Relaxed structures: amorphous Si15Sn11Te74

A learned potential made each cell by melting and quenching, and DFT then relaxed it at 0 K.

A cell of the glass, with its volume free (Si15Sn11Te74), relaxed in r2SCAN+rVV10:
100
Lattice="15.3309 0 0 0 15.3309 0 0 0 15.3309" pbc="T T T"
Te 5.68 6.25 0.015
Te 4.868 10.274 0.057
Te 6.418 15.106 0.126
Te 10.453 14.824 0.195
Te 11.919 3.109 0.255
Sn 3.526 13.423 0.524
Si 4.631 1.553 0.593
Sn 11.316 10.425 0.606
Te 2.27 0.735 0.675
Te 8.396 3.276 1.005
Te 14.279 8.619 0.954
Te 14.117 14.677 1.275
Te 1.075 12.077 1.863
Te 9.052 7.71 2.15
Sn 3.203 10.146 2.328
Te 7.396 11.737 2.281
Si 6.684 14.143 2.473
Te 12.399 4.638 2.617
Te 2.641 7.419 2.722
Sn 9.626 5.03 2.806
Te 5.253 6.696 2.77
Te 4.999 2.294 2.997
Te 12.349 12.811 3.002
Si 7.56 2.285 3.17
Sn 14.711 0.902 3.462
Te 0.43 3.464 3.496
Te 4.432 14.095 3.653
Sn 13.751 10.048 3.828
Te 8.421 15.329 3.826
Te 10.985 10.48 4.384
Te 4.787 11.384 4.389
Te 13.968 7.193 4.668
Te 12.291 1.109 4.908
Te 8.437 3.768 5.009
Te 1.157 14.689 5.012
Si 12.53 13.994 5.263
Te 10.134 7.499 5.949
Si 14.611 13.544 6.21
Te 0.064 3.526 6.304
Te 12.269 4.236 6.4
Te 14.888 11.047 6.372
Si 12.458 6.791 6.588
Te 6.903 9.402 6.588
Te 5.514 5.661 6.656
Te 1.458 6.5 6.716
Te 2.801 2.686 6.782
Te 2.96 8.911 6.759
Te 10.672 13.29 6.789
Si 5.105 7.957 7.585
Sn 11.921 10.567 7.607
Si 3.298 5.032 7.663
Te 7.162 13.286 7.697
Te 9.031 6.003 8.011
Te 6.094 1.682 8.364
Te 14.625 14.91 8.379
Si 7.263 10.895 8.604
Te 9.823 1.439 8.716
Te 13.068 7.718 8.817
Te 12.712 2.894 8.926
Te 3.271 14.334 9.08
Si 5.754 14.665 9.28
Te 15.239 4.27 9.547
Sn 3.338 1.89 9.619
Te 9.479 10.273 9.561
Te 1.582 10.903 9.595
Sn 11.422 14.246 9.675
Te 3.486 4.842 10.171
Sn 10.352 7.33 10.221
Te 5.121 7.94 10.156
Sn 15.075 12.862 10.237
Te 5.45 10.706 10.318
Te 7.151 4.033 10.356
Te 12.614 11.615 10.466
Si 9.407 2.886 10.703
Te 0.7 2.029 10.909
Te 11.482 4.413 10.954
Te 0.135 9.469 11.48
Te 9.408 13.279 11.695
Te 6.542 14.597 11.701
Te 7.612 6.424 11.892
Te 12.727 0.336 11.973
Te 4.111 0.853 12.322
Te 0.429 14.082 12.67
Te 9.09 1.927 13.008
Te 0.62 6.244 12.986
Te 2.7 12.458 12.966
Si 10.47 15.178 13.009
Te 10.675 9.41 13.281
Si 1.396 10.335 13.544
Te 13.6 7.549 13.721
Te 5.045 3.023 13.858
Te 9.465 5.578 13.88
Te 7.984 9.352 13.917
Te 3.093 8.542 14.084
Te 13.217 12.113 14.488
Te 14.586 2.497 15.07
Si 8.05 7.179 15.247
Te 0.839 4.761 15.281
Si 15.187 10.802 15.288
Te 9.052 12.365 15.286

A cell of the glass, with its volume free (Si15Sn11Te74), relaxed in r2SCAN+rVV10:
100
Lattice="15.2286 0 0 0 15.2286 0 0 0 15.2286" pbc="T T T"
Te 1.245 11.084 0
Te 5.131 2.693 0.49
Te 13.312 3.084 0.598
Sn 2.78 0.406 0.743
Te 5.655 12.303 0.796
Te 15.148 14.517 0.761
Te 9.161 10.657 0.915
Si 8.118 12.994 1.031
Te 13.011 10.164 1.08
Te 3.753 5.149 1.371
Sn 11.638 1.054 1.508
Sn 6.245 9.464 1.732
Te 9.085 1.992 1.814
Te 0.367 6.588 1.995
Te 7.195 6.525 2.13
Si 2.43 11.111 2.455
Te 11.604 6.345 2.602
Te 3.576 8.915 2.689
Te 3.813 13.256 2.877
Te 5.86 1.504 3.004
Te 1.673 1.778 3.161
Sn 13.707 8.44 3.312
Te 9.009 13.748 3.256
Si 9.255 11.238 3.421
Te 9.437 7.985 3.55
Si 4.029 4.843 3.833
Te 12.653 0.517 4.061
Si 3.886 2.541 4.138
Te 0.584 11.261 4.128
Te 9.468 3.496 4.303
Te 7.208 10.102 4.414
Te 1.25 14.233 4.382
Te 6.225 5.886 4.631
Te 11.191 10.239 4.664
Te 13.393 4.509 4.874
Si 11.714 2.605 5.079
Te 2.147 5.834 5.186
Te 8.077 0.736 5.885
Te 3.385 8.709 6.39
Te 15.029 2.625 6.462
Te 4.076 2.091 6.6
Te 14.949 8.376 6.592
Te 10.839 13.623 6.577
Te 9.747 5.553 6.818
Sn 1.611 0.406 6.991
Te 6.227 14.19 6.983
Te 3.69 11.383 7.26
Te 13.265 12.381 7.349
Te 12.405 8.128 7.521
Te 11.602 1.979 7.58
Sn 2.071 4.164 7.591
Te 9.263 11.535 7.592
Sn 12.523 5.157 7.785
Si 9.075 1.745 7.995
Te 7.079 9.084 8.312
Te 8.028 4.026 8.502
Te 4.728 5.711 8.738
Si 3.117 7.672 8.709
Si 7.795 13.297 8.718
Te 14.193 14.756 8.817
Te 0.654 7.006 9.024
Si 5.266 10.631 9.074
Te 3.022 14.277 9.164
Te 0.412 10.917 9.379
Te 5.923 1.953 9.787
Te 9.826 7.65 9.939
Te 9.121 15.193 9.853
Te 12.842 11.22 9.997
Si 0.803 13.352 9.951
Te 6.181 12.503 10.533
Te 14.982 2.001 10.629
Te 3.803 9.215 10.645
Sn 3.77 3.763 10.772
Sn 6.684 7.597 10.849
Te 10.932 3.139 11.065
Te 11.694 5.754 11.088
Sn 2.345 1.055 11.707
Te 10.042 11.454 11.792
Te 1.756 6.069 11.855
Si 10.531 9.073 11.996
Te 13.09 8.839 12.159
Sn 6.878 2.342 12.366
Te 13.392 0.599 12.529
Te 0.688 13.728 12.521
Te 7.256 9.91 12.847
Te 5.392 4.615 13.002
Te 14.707 5.272 13.22
Te 9.489 2.846 13.378
Te 3.027 12.344 13.459
Te 1.722 8.542 13.686
Te 5.754 0.227 13.757
Te 9.162 7.894 13.829
Te 1.624 2.54 14.191
Te 5.279 8.679 14.368
Te 8.791 14.568 14.384
Si 14.679 1.335 14.646
Si 13.173 8.333 14.674
Te 11.592 6.339 14.926
Si 15.168 7.199 14.884
Te 11.597 14.105 14.991

A cell of the glass, with its volume free (Si15Sn11Te74), relaxed in r2SCAN+rVV10:
100
Lattice="15.3152 0 0 0 15.3152 0 0 0 15.3152" pbc="T T T"
Si 2.071 5.065 0.183
Te 11.361 11.895 0.308
Te 11.158 5.082 0.361
Te 3.218 7.334 0.451
Te 12.347 1.123 0.583
Te 7.043 2.291 0.583
Te 0.538 9.646 0.96
Te 15.07 5.647 1.177
Te 3.122 3.159 1.487
Te 0.529 14.421 1.515
Si 10.138 7.042 1.582
Te 4.55 14.539 1.893
Te 8.83 14.204 1.979
Te 2.373 11.364 2.053
Si 6.818 0.363 2.201
Te 4.781 10.028 2.163
Te 12.067 8.562 2.27
Sn 12.757 3.679 2.405
Si 13.724 0.159 2.468
Te 8.417 6.772 3.371
Te 10.303 2.675 3.51
Te 4.068 6.128 3.494
Te 14.785 2.062 3.742
Te 0.8 5.972 3.965
Te 10.04 10.629 3.988
Te 12.458 13.828 3.951
Si 4.306 8.592 4.225
Te 7.255 3.81 4.428
Te 13.299 5.834 4.613
Sn 9.697 14.993 4.582
Te 6.658 1.01 4.66
Te 2.694 1.442 5.136
Te 4.681 12.956 5.238
Te 9.87 8.306 5.499
Te 2.388 9.332 5.698
Te 0.6 13.031 5.663
Te 5.136 4.958 5.836
Te 6.244 9.134 5.769
Te 8.822 12.38 5.819
Te 13.238 10.235 5.938
Sn 10.788 3.171 6.156
Sn 13.817 15.16 6.284
Si 4.394 10.755 6.391
Te 13.372 4.042 6.795
Sn 2.876 14.43 6.947
Te 1.693 5.044 7.091
Te 9.06 5.054 7.209
Si 2.413 2.619 7.319
Te 10.516 0.705 7.404
Si 14.672 11.647 7.407
Te 11.172 9.686 7.912
Te 5.406 0.372 8.037
Te 14.478 7.88 8.127
Sn 10.254 12.401 8.428
Te 13.193 13.286 8.637
Te 1.009 0.951 8.67
Si 4.572 11.16 8.707
Te 11.295 5.797 8.845
Si 4.218 2.443 8.865
Te 0.741 10.145 8.917
Te 6.818 12.257 9.206
Te 5.584 4.442 9.305
Te 8.355 8.645 9.255
Te 2.768 12.763 9.442
Te 12.243 1.591 9.612
Te 4.395 8.786 9.553
Te 1.925 5.243 9.861
Te 14.581 6.106 10.217
Te 7.927 0.818 10.449
Sn 5.282 14.493 10.745
Te 2.95 1.573 10.927
Te 9.802 6.968 10.921
Te 10.915 3.535 11.056
Sn 7.591 3.592 11.44
Sn 7.302 10.334 11.471
Te 10.16 10.53 11.933
Si 3.843 8.932 12.042
Te 14.485 1.352 12.19
Te 13.8 10.776 12.183
Te 11.49 14.287 12.158
Te 1.607 7.891 12.284
Te 0.629 14.338 12.38
Si 9.286 0.164 12.476
Te 5.794 7.322 12.465
Te 4.721 3.359 12.746
Te 3.732 11.231 13.109
Te 1.5 4.171 13.179
Si 10.223 12.52 13.417
Sn 1.013 10.335 13.544
Te 9.871 2.359 13.576
Te 13.161 8.484 13.554
Te 7.967 13.676 13.703
Te 14.083 4.657 13.809
Te 14.773 13.123 14.56
Te 4.092 15.124 14.558
Te 9.209 8.346 14.909
Sn 15.064 2.038 14.965
Si 4.68 2.214 15
Te 5.768 6.488 15.158
Si 11.478 9.42 15.238

A cell of the glass, with its volume free (Si15Sn11Te74), relaxed in r2SCAN+rVV10:
100
Lattice="15.2055 0 0 0 15.2055 0 0 0 15.2055" pbc="T T T"
Sn 8.061 6.799 0.19
Te 11.228 0.824 0.311
Te 3.346 2.935 0.26
Te 6.949 1.245 0.8
Te 8.828 10.816 0.986
Sn 12.806 10.897 1.406
Te 14.771 8.831 1.475
Te 6.734 9.128 1.482
Te 4.043 6.959 1.562
Te 13.606 4.144 1.656
Te 6.294 4.938 1.745
Sn 4.248 0.554 1.82
Te 14.17 13.285 1.881
Te 9.272 14.77 2.103
Te 0.916 5.195 2.183
Te 9.008 3.927 2.455
Te 9.982 6.519 2.479
Te 4.785 12.99 2.777
Te 1.459 0.208 2.882
Te 10.628 9.879 2.92
Sn 2.562 9.626 3
Te 13.324 7.764 3.743
Te 4.587 2.585 3.819
Te 11.033 13.547 3.986
Si 2.693 13.573 4.111
Si 0.195 6.446 4.256
Te 5.18 10.138 4.379
Te 12.865 0.909 4.457
Te 1.084 11.696 4.492
Te 7.97 0.858 4.582
Te 6.515 6.968 4.638
Te 0.137 2.262 4.757
Te 11.987 4.76 5.15
Te 2.107 7.722 5.168
Te 8.101 11.822 5.646
Si 9.203 14.093 5.645
Te 8.336 5.288 5.92
Si 4.204 1.475 6.008
Te 4.456 5.208 6.01
Te 14.601 4.845 6.154
Te 3.563 14.301 6.42
Te 11.978 10.795 6.579
Te 11.978 8.008 6.746
Si 12.067 1.082 6.897
Te 4.352 10.6 7.012
Te 14.905 13.763 7.074
Te 6.542 1.578 7.214
Te 10.981 3.361 7.338
Si 6.479 4.188 7.256
Te 2.734 3.053 7.359
Si 6.712 11.332 7.727
Te 10.43 14.516 7.771
Te 0.495 9.986 8.049
Si 13.832 11.69 8.045
Sn 4.843 7.246 8.339
Te 14 0.757 8.532
Te 7.75 9.328 8.861
Te 2.12 6.422 9.054
Te 10.91 6.946 9.112
Te 6.436 13.247 9.407
Te 6.266 4.856 9.644
Te 9.86 10.946 9.743
Sn 4.13 2.094 9.823
Te 8.917 2.594 10.305
Te 2.258 14.935 10.321
Te 13.302 6.333 10.397
Te 12.931 12.224 10.398
Te 13.634 3.587 10.542
Si 0.481 9.762 10.532
Te 4.417 9.174 10.688
Si 2.147 8.137 10.861
Te 10.858 0.748 11.034
Si 8.237 12.393 11.039
Te 13.254 9.6 11.304
Te 2.791 3.909 11.676
Te 9.775 4.801 11.87
Te 1.189 11.773 11.881
Sn 4.285 11.859 11.951
Te 5.812 0.593 12.186
Si 3.314 0.161 12.532
Te 9.325 14.154 12.554
Sn 12.001 2.982 12.907
Te 7.201 11.164 12.96
Te 14.145 14.746 13.03
Te 5.995 6.751 13.147
Si 2.321 2.101 13.326
Te 1.751 7.27 13.285
Te 9.755 7.981 13.269
Sn 6.078 3.425 14.113
Sn 1.056 10.049 14.207
Te 11.654 11.896 14.241
Te 15.176 1.809 14.314
Te 13.434 5.366 14.369
Si 4.1 7.786 14.385
Sn 6.299 13.956 14.431
Te 3.226 13.813 14.507
Te 3.928 10.328 14.644
Te 9.216 4.043 14.658
Te 12.07 7.821 14.657
Si 12.781 14.034 15.06

A cell of the glass, with its volume free (Si15Sn11Te74), relaxed in r2SCAN+rVV10:
100
Lattice="15.2657 0 0 0 15.2657 0 0 0 15.2657" pbc="T T T"
Te 12.659 5.682 0.197
Te 4.736 4.357 0.302
Si 6.288 12.388 0.341
Te 11.071 14.494 0.351
Te 6.16 1.884 0.635
Sn 3.576 15.244 0.572
Te 0.005 1.763 0.932
Te 9.473 3.435 1.298
Te 4.797 10.664 1.391
Si 14.964 11.942 1.354
Si 9.378 12.923 1.38
Te 14.304 7.183 1.833
Si 11.797 4.138 1.983
Te 12.461 9.259 1.993
Te 8.539 7.313 2.063
Te 7.161 14.017 2.089
Te 13.197 2.043 2.674
Te 1.652 4.107 2.695
Sn 7.727 10.005 2.695
Te 0.992 10.192 2.717
Te 13.567 13.464 2.767
Te 10.196 11.516 3.285
Te 4.29 7.116 3.542
Te 4.892 1.508 3.841
Te 2.307 13.943 3.913
Te 11.72 5.239 4.231
Sn 14.414 4.258 4.456
Si 2.499 5.632 4.535
Sn 2.061 1.558 4.622
Si 0.046 13.209 4.596
Te 7.4 4.586 4.736
Te 3.67 9.506 4.75
Te 8.63 0.279 4.846
Te 15.155 10.793 5.251
Te 0.444 6.847 5.425
Te 7.201 9.107 5.455
Si 5.466 3.192 5.61
Te 10.717 1.568 5.988
Te 9.538 7.708 6.07
Te 3.387 4.319 6.55
Sn 8.392 13.068 6.524
Te 5.417 13.332 6.49
Te 14.39 14.587 6.507
Te 11.975 13.086 6.723
Si 8.243 5.565 6.931
Te 14.333 2.986 6.968
Te 12.577 6.685 7.33
Te 4.203 9.01 7.474
Te 6.433 2.066 7.662
Si 11.026 15.109 7.91
Si 4.932 0.085 7.961
Te 2.454 0.795 7.978
Te 2.323 11.066 8.113
Te 10.041 4.069 8.165
Te 1.303 6.939 8.203
Sn 10.134 9.621 8.346
Te 6.282 6.065 8.353
Te 13.029 9.104 8.512
Sn 14.51 5.134 8.917
Te 15.013 12.79 9.042
Te 8.853 14.58 8.981
Te 6.991 10.301 9.054
Sn 4.751 12.153 9.234
Te 12.558 0.983 9.51
Te 1.665 14.515 10.132
Te 9.771 7.37 10.265
Te 5.465 14.71 10.322
Te 8.834 3.203 10.447
Te 0.425 3.076 10.528
Te 4.138 8.446 10.76
Sn 7.342 5.68 11.014
Te 1.38 7.746 11.156
Te 8.605 11.302 11.179
Te 12.093 11.659 11.263
Te 4.062 4.662 11.416
Te 13.586 6.358 11.451
Te 14.86 11.513 11.595
Sn 12.067 14.49 11.758
Si 9.036 8.948 12.081
Te 4.449 10.952 12.055
Si 14.469 4.176 12.382
Si 2.402 6.047 12.792
Te 6.677 2.002 13.086
Te 12.53 2.724 13.213
Te 9.673 14.992 13.262
Si 4.406 3.083 13.379
Te 7.044 8.098 13.436
Te 2.554 1.383 13.495
Te 13.995 0.401 13.565
Te 5.112 13.679 13.821
Te 10.818 8.669 13.858
Te 9.402 4.821 14.193
Te 0.804 4.822 14.259
Sn 2.956 11.184 14.517
Te 3.541 7.393 14.628
Te 1.194 8.97 14.761
Si 8.972 7.25 14.899
Te 8.46 11.309 14.915
Te 1.113 13.319 15.02
Te 13.368 10.746 15.09

A cell of the glass, with its volume free (Si15Sn11Te74), relaxed in r2SCAN+rVV10:
100
Lattice="15.2144 0 0 0 15.2144 0 0 0 15.2144" pbc="T T T"
Te 14.62 13.64 0.011
Sn 13.706 4.49 0.447
Te 1.954 5.691 0.473
Te 14.5 8.357 0.528
Te 10.86 10.317 0.631
Te 11.055 6.026 0.659
Te 0.751 1.747 0.893
Te 11.727 0.794 1.04
Te 3.931 13.669 1.142
Si 2.716 3.376 1.214
Te 8.625 2.761 1.381
Te 3.237 11.006 1.385
Si 6.254 3.565 1.686
Te 5.955 6.098 1.949
Si 7.219 10.734 2.139
Te 7.93 15.009 2.17
Te 9.057 8.993 2.271
Te 1.136 8.548 2.606
Te 12.285 3.03 2.676
Sn 12.727 9.243 2.718
Te 10.967 14.04 2.867
Te 0.24 5.361 3.06
Te 5.251 9.522 3.058
Te 2.404 14.604 3.266
Te 14.973 10.98 3.498
Te 13.726 13.797 3.527
Te 3.142 3.807 3.673
Te 7.558 12.628 3.724
Te 5.58 2.491 3.856
Te 14.812 2.792 3.973
Te 8.658 5.158 4.463
Te 12.307 6.642 4.485
Te 9.848 1.464 5.159
Te 3.552 12.933 5.202
Te 2.866 7.053 5.271
Te 11.28 10.619 5.299
Te 8.373 7.63 5.741
Te 13.792 0.04 5.926
Si 10.896 8.192 5.921
Te 2.945 1.527 6.335
Si 9.74 3.732 6.272
Te 6.714 15.12 6.371
Te 12.097 4.689 6.627
Te 2.202 9.385 6.618
Sn 13.882 11.409 6.585
Te 8.386 11.01 6.811
Te 4.807 5.931 6.945
Si 4.281 14.681 6.864
Te 11.246 15.092 7.004
Te 14.769 8.774 7.474
Te 0.855 5.026 7.689
Te 5.798 10.993 7.819
Te 1.545 12.372 8.24
Te 11.553 7.734 8.334
Si 7.402 1.171 8.453
Te 8.444 3.518 8.477
Si 3.399 2.517 8.597
Si 3.218 4.849 8.622
Sn 9.518 9.588 8.974
Te 12.087 12.018 9.101
Sn 4.501 8.298 9.339
Te 3.697 14.037 9.308
Te 8.792 14.53 9.461
Te 12.924 2.902 9.568
Te 7.515 7.59 9.75
Si 0.09 3.772 9.765
Te 1.462 1.639 9.987
Te 5.349 1.562 9.962
Sn 6.343 12.443 10.358
Si 0.749 11.542 10.485
Te 0.799 8.948 10.576
Te 3.614 5.753 10.88
Si 13.768 12.265 10.908
Te 13.914 14.725 11.289
Te 9.113 10.995 11.405
Sn 10.375 0.82 11.511
Te 10.689 5.745 11.484
Si 12.707 4.315 11.682
Si 7.349 9.173 11.722
Te 15.05 5.297 11.796
Te 13.069 8.609 11.904
Te 5.012 10.021 11.899
Te 2.123 12.607 12.377
Te 7.923 2.004 12.49
Te 6.323 14.961 12.983
Te 1.968 8.584 13.084
Si 0.407 14.46 13.147
Te 13.408 11.082 13.208
Te 7.037 5.5 13.293
Te 1.503 1.523 13.373
Te 12.36 2.658 13.602
Te 10.667 14.061 13.663
Sn 10.948 7.921 13.757
Te 7.919 8.018 13.975
Sn 9.666 4.082 14.053
Sn 0.891 10.836 14.617
Te 4.56 6.571 14.823
Sn 8.139 13.897 14.792
Te 6.849 11.441 14.936
Te 4.71 2.56 15.14
